Relaxed point defects in Sr2GeN2 (P42/mbc)

Each is one defect in a periodic cell, named by the atoms that it adds and removes. Nearby atoms may have rearranged, and its site needn't be the most stable one. Unless it was free, the lattice is the bulk crystal's, which may come from another functional.

One N vacancy (Ge16N31Sr32, charge +1), relaxed in r2SCAN:
79
Lattice="0 0 10.7731 11.7679 0 0 0 11.7679 0" pbc="T T T"
Sr 10.026 0.946 0.001
Ge 2.972 1.778 0.002
Sr 6.123 1.786 0
Ge 8.901 4.104 0.003
Sr 0.239 4.191 0.001
Sr 4.32 4.942 0.002
N 9.847 5.745 0.002
Sr 7.448 6.833 0.003
Sr 11.498 7.693 0.001
Sr 5.625 9.98 0.001
N 10.644 10.246 -0.001
Sr 1.575 10.743 0.002
N 7.813 11.6 0.001
Ge 4.115 2.884 2.628
Sr 7.646 0.243 2.708
N 10.217 1.145 2.659
N 5.739 1.93 2.691
Ge 10.007 3.006 2.67
N 11.665 3.921 2.657
Sr 6.846 4.319 2.694
N 4.315 4.74 2.683
Sr 1.797 5.639 2.695
Sr 9.987 6.155 2.699
N 7.469 7.027 2.696
Sr 4.939 7.442 2.69
N 0.143 7.845 2.69
Ge 1.783 8.777 2.691
Ge 7.672 8.886 2.71
N 6.03 9.821 2.694
Sr 10.813 10.224 2.694
N 1.57 10.644 2.678
Sr 4.094 11.504 2.692
Sr 0.973 1.561 2.794
N 3.927 0.136 5.386
Sr 10.182 0.955 5.389
N 1.123 1.552 5.386
Ge 2.997 1.771 5.391
Sr 6.13 1.786 5.386
Sr 0.252 4.121 5.386
Ge 8.899 4.093 5.39
N 7.042 4.293 5.384
Sr 4.316 4.909 5.387
N 9.835 5.736 5.389
N 1.945 6.026 5.384
Sr 7.44 6.822 5.389
N 4.741 7.444 5.385
Ge 2.886 7.662 5.38
Sr 11.505 7.678 5.388
Sr 5.614 9.973 5.39
Ge 8.756 9.981 5.381
N 10.614 10.2 5.385
Sr 1.553 10.792 5.387
N 7.819 11.625 5.385
Sr 0.973 1.561 7.979
Sr 7.646 0.243 8.058
N 10.216 1.144 8.114
N 5.74 1.93 8.083
Ge 4.116 2.884 8.137
Ge 10.007 3.004 8.109
N 11.666 3.918 8.123
Sr 6.845 4.32 8.081
N 4.314 4.741 8.09
Sr 1.796 5.639 8.076
Sr 9.988 6.155 8.073
N 7.469 7.027 8.08
Sr 4.938 7.441 8.076
N 0.142 7.845 8.081
Ge 1.783 8.777 8.076
Ge 7.672 8.885 8.074
N 6.03 9.821 8.08
Sr 10.813 10.225 8.076
N 1.57 10.644 8.103
Sr 4.095 11.504 8.084
N 3.934 0.157 10.771
N 7.048 4.303 10.771
N 1.932 6.047 10.772
N 4.734 7.466 10.771
Ge 2.88 7.684 10.768
Ge 8.781 9.965 10.771

One N vacancy (Ge16N31Sr32, charge -1), relaxed in r2SCAN:
79
Lattice="0 0 10.7731 11.7679 0 0 0 11.7679 0" pbc="T T T"
N 3.935 0.188 0.001
Sr 10.186 0.938 0.002
N 1.127 1.59 0.002
Sr 6.134 1.775 0.002
Sr 0.198 4.033 0.003
N 7.029 4.344 0.009
Sr 7.454 6.874 0.004
Sr 11.497 7.755 0
Sr 5.583 9.972 0.003
Ge 8.726 9.986 0.002
Sr 1.583 10.809 0.002
N 7.806 11.642 0.002
Sr 7.662 0.253 2.697
N 10.195 1.147 2.701
Sr 0.949 1.533 2.698
N 5.743 1.953 2.695
Ge 4.094 2.884 2.683
Ge 9.985 3.015 2.693
N 11.652 3.945 2.662
Sr 6.852 4.337 2.707
N 4.308 4.744 2.661
Sr 9.99 6.138 2.689
N 7.451 7.041 2.703
Sr 4.885 7.462 2.675
N 0.135 7.792 2.662
Ge 1.82 8.736 2.659
Ge 7.655 8.899 2.699
N 6.007 9.838 2.694
Sr 10.82 10.188 2.697
N 1.552 10.618 2.681
Sr 4.087 11.515 2.695
Sr 1.791 5.656 2.811
N 3.94 0.135 5.388
Sr 10.201 0.943 5.389
N 1.14 1.554 5.392
Ge 2.997 1.777 5.394
Sr 6.134 1.779 5.391
Sr 0.234 4.077 5.385
Ge 8.901 4.098 5.39
N 7.033 4.314 5.399
Sr 4.348 4.936 5.383
N 9.841 5.749 5.376
N 1.941 5.986 5.384
Sr 7.432 6.846 5.389
N 4.761 7.427 5.374
Ge 2.881 7.689 5.378
Sr 11.54 7.667 5.387
Sr 5.615 9.971 5.389
Ge 8.745 9.979 5.385
N 10.61 10.178 5.379
Sr 1.576 10.767 5.387
N 7.818 11.635 5.389
Sr 1.791 5.652 7.958
Sr 7.661 0.25 8.078
N 10.194 1.144 8.09
Sr 0.947 1.534 8.078
N 5.747 1.948 8.087
Ge 4.096 2.877 8.086
Ge 9.981 3.012 8.079
N 11.647 3.941 8.099
Sr 6.851 4.335 8.069
N 4.3 4.738 8.088
Sr 9.989 6.136 8.08
N 7.45 7.037 8.087
Sr 4.884 7.458 8.08
N 0.135 7.791 8.118
Ge 1.818 8.734 8.111
Ge 7.652 8.895 8.085
N 6.005 9.835 8.082
Sr 10.818 10.189 8.072
N 1.553 10.615 8.089
Sr 4.086 11.509 8.082
Ge 2.896 7.674 10.748
Ge 2.988 1.827 10.772
Ge 8.897 4.112 10.772
Sr 4.486 4.935 10.771
N 9.859 5.761 10.763
N 4.792 7.433 10.763
N 10.593 10.186 10.766

One Sr vacancy (Ge16N32Sr31, charge -2), relaxed in r2SCAN:
79
Lattice="0 0 10.7731 11.7679 0 0 0 11.7679 0" pbc="T T T"
N 4.009 0.112 0.001
N 1.206 1.439 0.001
Ge 3.027 1.733 0.005
Ge 8.91 4.15 0.003
N 9.718 5.835 0.002
N 4.826 7.499 0.003
Sr 5.679 9.998 0
N 7.871 11.671 0.001
Sr 1.679 5.502 2.459
Sr 0.93 1.66 2.63
Sr 7.692 0.276 2.683
N 10.191 1.129 2.691
N 5.752 1.944 2.692
Ge 4.098 2.864 2.676
Ge 9.939 2.997 2.745
Sr 6.812 4.338 2.687
N 4.277 4.727 2.67
Sr 9.978 6.104 2.668
N 7.44 7.036 2.717
Sr 4.913 7.443 2.704
N 0.141 7.799 2.671
Ge 1.795 8.725 2.717
Ge 7.669 8.892 2.716
N 6.027 9.834 2.707
Sr 10.844 10.204 2.677
N 1.589 10.59 2.715
Sr 4.093 11.499 2.687
N 11.542 3.922 2.899
N 3.957 0.129 5.387
Sr 10.252 0.959 5.384
N 1.16 1.559 5.389
Ge 3.011 1.77 5.392
Sr 6.15 1.792 5.381
Sr 0.27 4.124 5.387
Ge 8.838 4.09 5.387
N 6.969 4.318 5.385
Sr 4.246 4.938 5.381
N 9.76 5.745 5.389
N 1.924 6.024 5.381
Sr 7.424 6.826 5.384
N 4.715 7.468 5.389
Sr 11.5 7.616 5.384
Ge 2.846 7.659 5.383
Sr 5.631 9.991 5.385
Ge 8.77 9.989 5.379
N 10.631 10.179 5.385
Sr 1.561 10.82 5.384
N 7.843 11.638 5.386
N 11.543 3.921 7.877
Ge 9.941 2.996 8.033
Sr 7.692 0.276 8.083
N 10.192 1.128 8.074
Sr 0.93 1.658 8.149
N 5.752 1.944 8.075
Ge 4.099 2.864 8.083
Sr 6.812 4.338 8.089
N 4.276 4.727 8.093
Sr 9.978 6.101 8.107
N 7.442 7.039 8.053
Sr 4.914 7.443 8.068
N 0.14 7.797 8.095
Ge 1.794 8.722 8.051
Ge 7.669 8.896 8.064
N 6.025 9.836 8.061
Sr 10.845 10.204 8.095
N 1.59 10.588 8.054
Sr 4.094 11.5 8.092
Sr 1.678 5.502 8.318
Sr 10.309 1.086 10.77
Sr 6.174 1.808 10.767
N 7.007 4.332 10.769
Sr 4.32 4.956 10.768
N 2.045 6.156 10.772
Sr 7.42 6.863 10.771
Sr 11.553 7.554 10.772
Ge 2.968 7.76 10.766
Ge 8.809 10.033 10.767
N 10.662 10.221 10.772
Sr 1.577 10.762 10.77

One Sr vacancy (Ge16N32Sr31, charge -1, atomic moments summing to 0.6 μB), relaxed in r2SCAN:
79
Lattice="0 0 10.7731 11.7679 0 0 0 11.7679 0" pbc="T T T"
N 4.011 0.109 0
Sr 6.165 1.796 0.001
Ge 8.9 4.184 0.013
N 7.016 4.326 0
Sr 4.308 4.943 0.003
N 9.714 5.845 0.007
Sr 7.407 6.881 0.001
Sr 11.555 7.565 -0.001
Sr 5.678 9.998 0
Sr 1.681 5.509 2.461
Sr 0.941 1.653 2.62
Sr 7.685 0.268 2.684
N 10.187 1.135 2.687
N 5.754 1.946 2.694
Ge 4.1 2.862 2.685
Ge 9.956 2.993 2.724
Sr 6.806 4.337 2.69
N 4.279 4.724 2.673
Sr 9.974 6.12 2.677
N 7.44 7.034 2.72
Sr 4.912 7.445 2.701
N 0.141 7.803 2.672
Ge 1.788 8.731 2.723
Ge 7.669 8.89 2.718
N 6.028 9.831 2.709
Sr 10.84 10.205 2.676
N 1.589 10.59 2.721
Sr 4.093 11.498 2.684
N 11.539 3.926 2.895
N 3.957 0.132 5.385
Sr 10.25 0.954 5.382
N 1.155 1.56 5.383
Ge 3.007 1.769 5.383
Sr 6.146 1.786 5.387
Sr 0.271 4.119 5.386
Ge 8.835 4.109 5.391
N 6.976 4.318 5.387
Sr 4.242 4.928 5.389
N 9.759 5.748 5.392
N 1.92 6.022 5.38
Sr 7.412 6.837 5.389
N 4.713 7.463 5.385
Ge 2.848 7.647 5.385
Sr 11.502 7.627 5.386
Sr 5.629 9.991 5.387
Ge 8.772 9.989 5.381
N 10.632 10.184 5.383
Sr 1.563 10.823 5.387
N 7.844 11.635 5.381
N 11.543 3.922 7.879
Ge 9.959 2.989 8.031
Sr 7.686 0.269 8.08
N 10.188 1.133 8.074
Sr 0.943 1.65 8.142
N 5.754 1.946 8.078
Ge 4.1 2.862 8.089
Sr 6.808 4.336 8.088
N 4.279 4.725 8.099
Sr 9.977 6.115 8.102
N 7.443 7.035 8.06
Sr 4.915 7.445 8.063
N 0.142 7.801 8.094
Ge 1.789 8.73 8.051
Ge 7.67 8.891 8.06
N 6.029 9.832 8.062
Sr 10.841 10.203 8.088
N 1.589 10.59 8.056
Sr 4.094 11.498 8.085
Sr 1.683 5.506 8.308
Sr 10.307 1.07 10.77
N 1.205 1.428 10.77
Ge 3.026 1.726 10.77
N 2.05 6.16 10.77
N 4.833 7.489 10.772
Ge 2.981 7.751 10.763
Ge 8.812 10.029 10.769
N 10.664 10.225 10.77
Sr 1.584 10.757 10.772
N 7.871 11.665 10.768

One Ge vacancy (Ge15N32Sr32, charge -2), relaxed in r2SCAN:
79
Lattice="0 0 10.7731 11.7679 0 0 0 11.7679 0" pbc="T T T"
N 3.945 0.119 0
Sr 10.226 0.93 0
N 1.157 1.467 0.005
Ge 3.005 1.762 0.005
Sr 0.167 3.954 0.006
Sr 4.132 5.217 0
N 9.859 5.697 0
Sr 7.493 6.858 0.005
N 5.146 7.523 0.002
Sr 5.68 9.957 0.004
N 10.67 10.19 -0.001
N 7.875 11.648 -0.001
Sr 4.91 7.507 2.529
Sr 1.764 5.61 2.589
Sr 7.669 0.277 2.687
N 10.192 1.119 2.699
Sr 0.94 1.559 2.703
N 5.734 1.958 2.684
Ge 4.087 2.895 2.654
Ge 9.953 2.983 2.722
Sr 6.792 4.373 2.657
N 4.285 4.748 2.691
Sr 9.991 6.131 2.681
N 7.496 7.055 2.75
N 0.143 7.84 2.734
Ge 7.682 8.908 2.733
N 6.05 9.867 2.736
Sr 10.823 10.178 2.681
N 1.572 10.627 2.729
Sr 4.117 11.521 2.688
N 11.592 3.91 2.759
Ge 1.799 8.762 2.773
N 3.935 0.152 5.388
Sr 10.205 0.951 5.387
N 1.145 1.58 5.391
Ge 3.006 1.802 5.391
Sr 6.139 1.806 5.385
Sr 0.263 4.122 5.387
Ge 8.857 4.096 5.387
N 6.997 4.315 5.384
Sr 4.29 4.976 5.386
N 9.803 5.731 5.389
N 1.928 6.036 5.38
Sr 7.398 6.839 5.387
N 4.715 7.488 5.387
Sr 11.492 7.648 5.385
Ge 2.862 7.671 5.384
Sr 5.609 9.979 5.388
Ge 8.754 10 5.382
N 10.618 10.197 5.385
Sr 1.546 10.846 5.386
N 7.833 11.657 5.386
N 11.589 3.907 8.017
N 7.494 7.054 8.024
N 0.141 7.84 8.032
Ge 1.797 8.757 7.991
N 6.049 9.867 8.041
Sr 7.669 0.275 8.084
N 10.192 1.118 8.072
Sr 0.939 1.561 8.076
N 5.734 1.958 8.084
Ge 4.087 2.894 8.111
Ge 9.952 2.981 8.054
Sr 6.79 4.375 8.118
N 4.285 4.748 8.083
Sr 9.991 6.132 8.096
Ge 7.679 8.907 8.052
Sr 10.823 10.178 8.091
N 1.575 10.622 8.053
Sr 4.117 11.521 8.091
Sr 1.761 5.607 8.187
Sr 4.908 7.507 8.248
Sr 6.132 1.816 10.77
Ge 8.888 4.076 10.772
N 7.049 4.277 10.769
N 1.691 5.722 10.764
Sr 11.738 7.503 10.77
Ge 8.805 9.986 10.771
Sr 1.591 10.764 10.772

One Ge vacancy (Ge15N32Sr32, charge -1, atomic moments summing to 0.7 μB), loosely relaxed in r2SCAN:
79
Lattice="0 0 10.7731 11.7679 0 0 0 11.7679 0" pbc="T T T"
N 3.944 0.106 0.001
Sr 10.214 0.937 0
N 1.16 1.496 0.003
Ge 3.013 1.756 0.003
Ge 8.896 4.087 0.001
N 7.049 4.288 0.001
N 9.834 5.732 0.005
N 1.765 5.763 0.002
Sr 7.49 6.838 0
N 5.122 7.455 0.002
Sr 5.695 10.007 0.001
N 10.66 10.183 0
Sr 1.773 5.629 2.615
Sr 4.913 7.47 2.617
Sr 7.667 0.271 2.692
N 10.184 1.136 2.693
Sr 0.936 1.568 2.703
N 5.736 1.951 2.686
Ge 4.091 2.887 2.674
Ge 9.959 2.999 2.715
N 11.6 3.926 2.736
Sr 6.806 4.355 2.674
N 4.294 4.742 2.695
Sr 9.989 6.139 2.69
N 7.473 7.046 2.728
N 0.145 7.849 2.725
Ge 7.669 8.901 2.72
N 6.03 9.847 2.713
Sr 10.816 10.192 2.687
N 1.566 10.634 2.723
Sr 4.107 11.518 2.696
Ge 1.795 8.774 2.765
N 3.931 0.15 5.39
Sr 10.203 0.951 5.385
N 1.145 1.592 5.391
Ge 3.006 1.801 5.391
Sr 6.139 1.799 5.385
Sr 0.261 4.126 5.384
Ge 8.865 4.101 5.39
N 7.005 4.312 5.387
Sr 4.295 4.957 5.384
N 9.803 5.741 5.391
N 1.935 6.036 5.389
Sr 7.414 6.836 5.384
N 4.718 7.481 5.389
Ge 2.862 7.671 5.386
Sr 11.493 7.656 5.382
Sr 5.61 9.986 5.387
Ge 8.749 9.995 5.382
N 10.611 10.193 5.387
Sr 1.534 10.858 5.383
N 7.825 11.647 5.386
N 11.598 3.925 8.033
N 7.473 7.045 8.042
N 0.145 7.847 8.037
Ge 1.794 8.771 7.997
Sr 7.668 0.271 8.079
N 10.186 1.134 8.073
Sr 0.937 1.57 8.077
N 5.739 1.951 8.083
Ge 4.093 2.886 8.094
Ge 9.959 2.997 8.06
Sr 6.807 4.354 8.108
N 4.294 4.741 8.076
Sr 9.989 6.141 8.09
Ge 7.669 8.899 8.062
N 6.031 9.846 8.064
Sr 10.816 10.19 8.088
N 1.571 10.63 8.057
Sr 4.11 11.518 8.081
Sr 1.77 5.626 8.167
Sr 4.914 7.47 8.16
Sr 6.144 1.814 10.771
Sr 0.189 3.993 10.77
Sr 4.175 5.067 10.771
Sr 11.717 7.534 10.769
Ge 8.799 9.977 10.771
Sr 1.566 10.792 10.771
N 7.859 11.633 10.772

One interstitial N atom (Ge16N33Sr32, charge +1), relaxed in r2SCAN:
81
Lattice="0 0 10.7731 11.7679 0 0 0 11.7679 0" pbc="T T T"
Ge 2.819 1.567 0.041
Sr 0.342 4.032 0.024
N 7.051 4.273 0.005
Sr 4.299 4.904 0.007
N 9.846 5.7 0.013
N 4.762 7.434 0.019
Ge 8.75 9.969 0.008
N 3.011 2.873 1.342
Ge 4.319 3.069 2.64
Sr 7.698 0.261 2.689
N 10.222 1.123 2.666
Sr 0.983 1.587 2.679
N 5.766 1.941 2.693
Ge 10 2.977 2.7
N 11.627 3.924 2.715
Sr 6.991 4.414 2.718
Sr 1.854 5.542 2.659
Sr 10.052 6.129 2.695
N 7.509 7.046 2.695
Sr 4.966 7.456 2.708
N 0.185 7.805 2.67
Ge 1.82 8.737 2.69
Ge 7.686 8.903 2.679
N 6.044 9.839 2.69
Sr 10.849 10.194 2.687
N 1.613 10.6 2.68
Sr 4.114 11.509 2.693
N 4.492 4.88 2.834
N 3.964 0.138 5.374
Sr 10.22 0.94 5.375
N 1.181 1.575 5.359
Ge 3.028 1.762 5.405
Sr 6.173 1.789 5.384
Sr 0.281 4.102 5.385
Ge 8.92 4.09 5.428
N 7.066 4.3 5.421
Sr 4.376 4.959 5.411
N 9.849 5.733 5.395
N 1.979 6.008 5.371
Sr 7.482 6.838 5.396
N 4.757 7.482 5.424
Sr 11.535 7.647 5.373
Ge 2.9 7.656 5.38
Sr 5.652 9.981 5.387
Ge 8.781 9.987 5.364
N 10.638 10.18 5.37
Sr 1.565 10.802 5.363
N 7.845 11.627 5.37
N 10.174 1.132 8.034
Sr 0.929 1.513 8.047
Ge 1.795 8.733 8.03
N 1.585 10.587 8.038
Sr 7.673 0.236 8.072
N 5.749 1.922 8.083
Ge 4.124 2.859 8.051
Ge 10 2.99 8.076
N 11.648 3.911 8.087
Sr 6.852 4.322 8.095
N 4.311 4.706 8.1
Sr 1.785 5.606 8.074
Sr 10.005 6.118 8.084
N 7.473 7.018 8.088
Sr 4.946 7.436 8.084
N 0.152 7.802 8.063
Ge 7.668 8.876 8.095
N 6.027 9.81 8.089
Sr 10.816 10.172 8.061
Sr 4.097 11.481 8.075
N 1.007 1.395 10.623
Sr 10.199 0.922 10.75
N 1.964 6.028 10.743
Sr 1.474 10.663 10.741
N 3.945 0.119 10.765
Sr 6.148 1.772 10.765
Ge 8.913 4.065 10.767
Sr 7.458 6.805 10.771
Sr 11.524 7.599 10.763
Ge 2.909 7.655 10.76
Sr 5.625 9.957 10.77
N 10.608 10.143 10.764
N 7.817 11.612 10.769

One interstitial N atom (Ge16N33Sr32, charge +3), loosely relaxed in r2SCAN:
81
Lattice="0 0 10.7731 11.7679 0 0 0 11.7679 0" pbc="T T T"
Sr 6.177 1.819 0.001
Sr 5.589 10.013 0.016
Ge 8.734 9.986 0.016
N 10.595 10.248 0.043
N 7.772 11.617 0.021
N 3.841 0.218 0.097
Sr 1.528 10.817 0.064
N 1.15 1.713 0.299
Ge 3.13 1.912 0.319
N 0.185 2.381 0.94
N 0.372 3.308 1.895
Ge 9.994 2.927 2.638
Sr 1.82 5.523 2.569
Sr 7.631 0.205 2.729
N 5.754 1.927 2.716
Ge 4.135 2.865 2.667
Sr 6.837 4.337 2.685
N 4.306 4.716 2.657
Sr 9.846 6.231 2.674
N 7.429 7.022 2.679
Sr 4.911 7.454 2.668
N 0.104 7.764 2.668
Ge 1.757 8.68 2.709
Ge 7.643 8.881 2.699
N 6.006 9.812 2.707
Sr 10.753 10.129 2.736
N 1.537 10.538 2.743
N 10.137 1.135 2.801
Sr 4.1 11.463 2.756
Sr 1.005 1.174 3.052
Sr 4.313 4.915 5.329
N 9.855 5.743 5.323
N 1.939 5.979 5.311
Ge 2.865 7.636 5.295
N 3.914 0.117 5.432
Sr 6.144 1.777 5.388
Ge 8.929 4.109 5.415
N 7.084 4.281 5.362
Sr 7.404 6.843 5.37
N 4.719 7.436 5.353
Sr 11.529 7.655 5.359
Sr 5.609 9.966 5.423
Ge 8.75 9.963 5.423
N 10.612 10.182 5.413
N 7.806 11.6 5.42
Sr 10.143 0.935 5.459
N 1.145 1.559 5.52
Ge 3.013 1.758 5.486
Sr 0.264 4.076 5.494
Sr 1.567 10.724 5.514
Ge 4.088 2.907 8.006
N 11.641 3.965 7.985
N 4.302 4.751 8.03
Sr 1.856 5.721 7.968
Sr 9.915 6.24 8.008
N 7.427 7.047 8.042
Sr 7.619 0.251 8.077
N 10.176 1.206 8.12
Sr 0.953 1.563 8.105
N 5.704 1.961 8.103
Ge 9.974 3.056 8.052
Sr 6.827 4.34 8.068
Sr 4.904 7.49 8.052
N 0.133 7.854 8.102
Ge 7.642 8.905 8.077
N 6.002 9.844 8.099
Sr 10.778 10.216 8.111
Sr 4.071 11.542 8.141
Ge 1.77 8.8 8.172
N 1.537 10.664 8.188
Sr 0.176 4.482 10.397
Sr 4.319 4.977 10.72
N 1.964 6.117 10.731
Sr 7.391 6.888 10.74
Sr 10.05 0.967 10.758
Ge 8.88 4.15 10.752
N 7.035 4.333 10.759
N 9.799 5.804 10.761
N 4.739 7.51 10.758
Ge 2.887 7.746 10.76
Sr 11.477 7.772 10.771

One interstitial N atom (Ge16N33Sr32, charge -1), relaxed in r2SCAN:
81
Lattice="0 0 10.7731 11.7679 0 0 0 11.7679 0" pbc="T T T"
N 3.971 0.148 0.002
Sr 10.164 1.014 0.042
N 1.189 1.6 0.005
Sr 6.247 1.851 0.016
Sr 0.205 4.094 0.006
Ge 8.795 9.979 0.001
N 10.648 10.2 0.012
Sr 1.564 10.835 0.004
N 8.917 3.008 1.332
Sr 6.922 4.261 2.632
Sr 7.755 0.346 2.655
Sr 1.062 1.503 2.709
N 5.743 1.939 2.698
Ge 4.118 2.894 2.667
N 11.665 3.899 2.702
N 4.342 4.747 2.66
Sr 1.803 5.582 2.679
Sr 9.997 6.068 2.675
N 7.507 7.056 2.67
Sr 4.975 7.434 2.67
N 0.153 7.785 2.688
Ge 1.804 8.715 2.68
Ge 7.706 8.921 2.682
N 6.055 9.84 2.676
Sr 10.853 10.202 2.711
N 1.634 10.578 2.695
Sr 4.16 11.516 2.687
N 10.381 0.977 2.824
Ge 10.118 2.829 2.763
N 7.026 4.319 5.336
Sr 7.472 6.826 5.342
N 3.967 0.131 5.389
Sr 10.236 0.944 5.428
N 1.185 1.566 5.427
Ge 3.039 1.781 5.424
Sr 6.171 1.783 5.37
Sr 0.265 4.081 5.389
Ge 8.895 4.077 5.37
Sr 4.361 4.928 5.353
N 9.845 5.728 5.372
N 1.962 6.002 5.367
N 4.752 7.462 5.361
Ge 2.888 7.649 5.355
Sr 11.515 7.642 5.374
Sr 5.652 9.99 5.365
Ge 8.78 9.985 5.378
N 10.639 10.162 5.419
Sr 1.586 10.805 5.394
N 7.852 11.635 5.377
Sr 6.847 4.332 8.019
N 4.299 4.731 8.029
N 7.469 7.048 8.022
Ge 7.684 8.903 8.029
Sr 7.687 0.263 8.078
N 10.224 1.121 8.111
Sr 0.961 1.566 8.104
N 5.774 1.945 8.068
Ge 4.122 2.872 8.061
Ge 9.984 2.99 8.083
N 11.635 3.941 8.084
Sr 1.782 5.611 8.073
Sr 9.985 6.126 8.06
Sr 4.942 7.452 8.053
N 0.14 7.82 8.078
Ge 1.788 8.746 8.092
N 6.035 9.833 8.059
Sr 10.834 10.22 8.094
N 1.6 10.609 8.09
Sr 4.125 11.515 8.084
N 6.884 4.476 10.623
Ge 8.735 4.219 10.687
Sr 4.344 4.952 10.734
Sr 7.407 6.928 10.738
N 7.843 11.605 10.746
Ge 3.052 1.799 10.768
N 9.806 5.762 10.755
N 1.926 6.013 10.762
N 4.717 7.499 10.758
Ge 2.853 7.666 10.77
Sr 11.49 7.665 10.767
Sr 5.652 10.025 10.763

One interstitial N atom (Ge16N33Sr32, charge +2, atomic moments summing to 0.6 μB), loosely relaxed in r2SCAN:
81
Lattice="0 0 10.7731 11.7679 0 0 0 11.7679 0" pbc="T T T"
Sr 6.183 1.811 0.013
Sr 11.473 7.76 0.003
Sr 5.586 10.022 0.021
Ge 8.733 9.98 0.013
N 10.595 10.228 0.028
N 7.77 11.609 0.021
N 3.865 0.221 0.086
Sr 1.532 10.832 0.073
N 1.169 1.647 0.329
Ge 3.115 1.91 0.276
N 0.149 2.421 0.878
N 0.301 3.36 1.899
Ge 10.069 2.934 2.641
Sr 1.801 5.497 2.566
Sr 7.638 0.215 2.726
N 5.766 1.931 2.723
Ge 4.127 2.853 2.683
Sr 6.828 4.323 2.691
N 4.304 4.713 2.667
Sr 9.857 6.22 2.67
N 7.439 7.021 2.686
Sr 4.922 7.443 2.678
N 0.106 7.752 2.675
Ge 1.76 8.67 2.713
Ge 7.646 8.881 2.704
N 6.007 9.809 2.711
Sr 10.77 10.137 2.726
N 10.125 1.118 2.787
N 1.554 10.529 2.753
Sr 4.115 11.468 2.753
Sr 1.008 1.224 2.975
Sr 4.314 4.921 5.345
N 9.846 5.742 5.327
N 1.934 5.981 5.326
Ge 2.865 7.634 5.305
N 3.918 0.126 5.426
Sr 10.157 0.934 5.443
Sr 6.146 1.774 5.4
Ge 8.918 4.104 5.422
N 7.069 4.283 5.368
Sr 7.402 6.831 5.372
N 4.72 7.442 5.362
Sr 11.519 7.652 5.362
Sr 5.609 9.977 5.422
Ge 8.751 9.965 5.419
N 10.612 10.181 5.405
N 7.809 11.604 5.424
N 1.144 1.564 5.505
Ge 3.01 1.772 5.479
Sr 0.262 4.076 5.47
Sr 1.563 10.751 5.499
Ge 9.968 3.043 8.049
N 11.629 3.963 7.961
N 4.295 4.756 8.044
Sr 1.838 5.708 7.981
Sr 9.922 6.241 8.014
N 7.431 7.049 8.043
Sr 7.627 0.257 8.085
N 10.173 1.19 8.105
Sr 0.943 1.572 8.122
N 5.714 1.962 8.106
Ge 4.083 2.904 8.051
Sr 6.81 4.344 8.073
Sr 4.914 7.483 8.061
N 0.136 7.852 8.104
Ge 7.643 8.908 8.076
N 6.004 9.846 8.097
Sr 10.792 10.221 8.1
Sr 4.083 11.541 8.139
Ge 1.77 8.804 8.159
N 1.546 10.667 8.178
Sr 0.166 4.483 10.399
Sr 4.324 4.986 10.736
N 9.779 5.807 10.75
N 1.972 6.119 10.742
Sr 7.388 6.88 10.741
Sr 10.07 0.959 10.765
Ge 8.859 4.148 10.765
N 7.012 4.336 10.762
N 4.749 7.514 10.767
Ge 2.895 7.745 10.772

One interstitial Sr atom (Ge16N32Sr33, charge +2), relaxed in r2SCAN:
81
Lattice="0 0 10.7731 11.7679 0 0 0 11.7679 0" pbc="T T T"
Sr 10.142 0.961 0.016
N 1.241 1.687 0.01
Sr 6.167 1.757 0.006
Ge 8.732 4.113 0.019
N 6.907 4.336 0.008
Sr 7.397 6.879 0.045
N 4.643 7.465 0.043
Ge 2.786 7.608 0.03
Sr 11.412 7.713 0.021
Sr 5.639 9.944 0.047
Ge 8.761 9.97 0.021
N 10.616 10.223 0.01
Sr 1.5 10.829 0.038
N 7.822 11.604 0.017
Sr 4.471 4.98 0.138
N 9.682 5.772 0.059
N 3.954 11.766 0.094
Ge 3.126 1.641 0.2
Sr 11.591 4.214 0.301
Sr 7.633 0.214 2.703
N 10.156 1.14 2.719
Sr 0.91 1.573 2.731
N 5.744 1.903 2.712
Ge 4.099 2.808 2.714
N 4.258 4.674 2.729
Sr 1.745 5.601 2.716
N 7.397 6.991 2.741
Sr 4.898 7.458 2.729
N 0.076 7.814 2.672
Ge 1.718 8.737 2.666
N 6.021 9.788 2.734
Sr 10.777 10.229 2.699
N 1.538 10.596 2.693
Ge 9.896 2.985 2.819
N 11.533 3.94 2.803
Sr 6.804 4.299 2.772
Sr 9.884 6.178 2.784
Ge 7.65 8.846 2.756
Sr 4.085 11.431 2.752
N 1.89 6.065 5.323
Ge 2.845 7.702 5.304
Sr 11.416 7.711 5.339
N 3.923 0.084 5.415
Sr 10.142 0.931 5.398
N 1.156 1.573 5.397
Ge 3.021 1.73 5.413
Sr 6.168 1.74 5.374
Sr 0.228 4.085 5.41
N 6.998 4.287 5.433
Sr 4.254 4.917 5.394
Sr 7.367 6.818 5.427
N 4.688 7.441 5.407
Ge 8.752 9.944 5.373
Sr 5.615 9.964 5.425
N 10.606 10.199 5.386
Sr 1.527 10.793 5.354
N 7.812 11.574 5.395
Ge 8.857 4.108 5.459
N 9.778 5.751 5.454
Sr 1.612 6.007 7.822
Ge 4.189 2.701 7.925
Sr 0.856 1.366 7.994
N 5.831 1.872 8.033
Sr 7.655 0.193 8.08
N 10.137 1.191 8.085
Ge 9.996 3.049 8.099
N 11.688 3.946 8.138
Sr 6.769 4.326 8.085
N 4.144 4.588 8.116
Sr 9.881 6.189 8.105
N 7.371 6.98 8.116
Sr 4.866 7.456 8.11
N 0.056 7.916 8.066
Ge 7.625 8.836 8.106
Ge 1.716 8.867 8.105
N 5.992 9.776 8.11
Sr 10.719 10.203 8.082
N 1.492 10.691 8.114
Sr 4.072 11.429 8.122
Sr 2.064 3.775 9.452
N 1.888 5.915 10.767
